Relaxed crystal structures

MnFePd2 (P4/mmm), relaxed in r2SCAN:
{"group": "P4/mmm", "cell": {"a": 2.792, "c": 7.314}, "sites": [["Mn", "1a", 0, 0, 0], ["Fe", "1b", 0, 0, 0.5], ["Pd", "2h", 0.5, 0.5, 0.2551]]}

Mn4Fe3Se8 (P-3m1), relaxed in r2SCAN:
{"group": "P-3m1", "cell": {"a": 7.423, "c": 6.098}, "sites": [["Mn", "1a", 0, 0, 0], ["Mn", "3e", 0.5, 0, 0], ["Fe", "3f", 0.5, 0, 0.5], ["Se", "6i", 0.1678, 0.8322, 0.2509], ["Se", "2d", "1/3", "2/3", 0.736]]}

Mn2FeSe3 (P4/nmm), relaxed in r2SCAN:
{"group": "P4/nmm", "origin": 2, "cell": {"a": 3.8, "c": 16.817}, "sites": [["Fe", "2a", 0.75, 0.25, 0], ["Mn", "2c", 0.25, 0.25, 0.2655], ["Mn", "2c", 0.25, 0.25, 0.5882], ["Se", "2c", 0.25, 0.25, 0.0916], ["Se", "2c", 0.25, 0.25, 0.422], ["Se", "2c", 0.25, 0.25, 0.745]]}

Mn2FeS3 (P4/nmm), relaxed in r2SCAN:
{"group": "P4/nmm", "origin": 2, "cell": {"a": 3.651, "c": 15.665}, "sites": [["Fe", "2a", 0.75, 0.25, 0], ["Mn", "2c", 0.25, 0.25, 0.2586], ["Mn", "2c", 0.25, 0.25, 0.5857], ["S", "2c", 0.25, 0.25, 0.0905], ["S", "2c", 0.25, 0.25, 0.4205], ["S", "2c", 0.25, 0.25, 0.7436]]}

Mn2FeS3 (P4/nmm), relaxed in PBEsol:
{"group": "P4/nmm", "origin": 2, "cell": {"a": 3.416, "c": 15.808}, "sites": [["Fe", "2a", 0.75, 0.25, 0], ["Mn", "2c", 0.25, 0.25, 0.2703], ["Mn", "2c", 0.25, 0.25, 0.6216], ["S", "2c", 0.25, 0.25, 0.0805], ["S", "2c", 0.25, 0.25, 0.4155], ["S", "2c", 0.25, 0.25, 0.7643]]}

Mn2FeS3 (I-4m2), relaxed in r2SCAN:
{"group": "I-4m2", "cell": {"a": 3.913, "c": 16.068}, "sites": [["Fe", "2a", 0, 0, 0], ["Mn", "4e", 0, 0, 0.3359], ["S", "4f", 0, 0.5, 0.0784], ["S", "2d", 0, 0.5, 0.75]]}

Mn2FeS3 (I4/mmm), relaxed in r2SCAN:
{"group": "I4/mmm", "cell": {"a": 3.613, "c": 15.362}, "sites": [["Fe", "2a", 0, 0, 0], ["Mn", "4e", 0, 0, 0.333], ["S", "2b", 0, 0, 0.5], ["S", "4e", 0, 0, 0.1641]]}

Mn2FeS3 (P63/mcm), relaxed in r2SCAN:
{"group": "P6_3/mcm", "cell": {"a": 6.159, "c": 5.959}, "sites": [["Fe", "2b", 0, 0, 0], ["Mn", "4d", "1/3", "2/3", 0], ["S", "6g", 0.3269, 0, 0.25]]}

Mn2FeN2 (I4/mmm), relaxed in r2SCAN:
{"group": "I4/mmm", "cell": {"a": 2.944, "c": 11.876}, "sites": [["Fe", "2a", 0, 0, 0], ["Mn", "4e", 0, 0, 0.3353], ["N", "4e", 0, 0, 0.1585]]}
